Relaxed structures from a DFT study of the antiphase boundary on (0 1 1) with displacement vector 1/2[1 0 0] in fluorite AuAl2

They can include metastable forms and reference structures, such as a clean host or a free molecule. Learned potentials proposed many of the starting structures, and made any amorphous part.

The faulted cell (36 Al and 18 Au atoms), relaxed in r2SCAN:
54
Lattice="4.2512 0 0.0022 0 6.0121 -0.0005 0.0196 -0.0032 38.3034" pbc="T T T"
Al 2.125 1.504 0.001
Au 0 3.006 0
Al 2.146 4.505 -0.001
Au 2.127 -0.001 2.129
Al 0.002 1.504 2.126
Al 4.251 4.507 2.131
Al 2.127 1.509 4.25
Au 0.003 3.006 4.251
Al 2.13 4.502 4.25
Au 2.131 0 6.371
Al 0.007 1.504 6.358
Al 0.004 4.508 6.358
Au 0.006 3.006 8.45
Al 2.131 1.364 8.558
Al 2.133 4.651 8.559
Al 0.011 1.365 10.592
Al 0.013 4.651 10.593
Au 2.138 3.008 10.699
Au 0.013 0.001 12.781
Al 2.14 1.505 12.793
Al 2.137 4.508 12.794
Al 0.014 1.51 14.9
Au 2.141 3.006 14.899
Al 0.017 4.502 14.901
Au 0.017 -0.002 17.024
Al 2.144 1.503 17.022
Al 2.142 4.506 17.024
Al 0.019 1.5 19.15
Au 2.145 3.003 19.152
Al 0.021 4.505 19.151
Al 2.149 1.5 21.28
Al 2.146 4.503 21.281
Au 0.022 6.007 21.278
Al 0.022 1.503 23.4
Au 2.149 3 23.405
Al 0.025 4.496 23.401
Al 2.153 1.497 25.51
Al 2.15 4.5 25.51
Au 0.026 6.005 25.52
Au 2.153 2.998 27.604
Al 0.026 1.354 27.709
Al 0.028 4.641 27.709
Al 2.157 1.355 29.745
Al 2.159 4.641 29.746
Au 0.033 2.999 29.851
Al 0.035 1.498 31.943
Al 0.032 4.501 31.943
Au 2.159 6.006 31.932
Al 2.16 1.504 34.053
Au 0.037 3 34.05
Al 2.163 4.496 34.053
Al 0.039 1.498 36.172
Al 0.037 4.501 36.175
Au 2.164 6.006 36.175
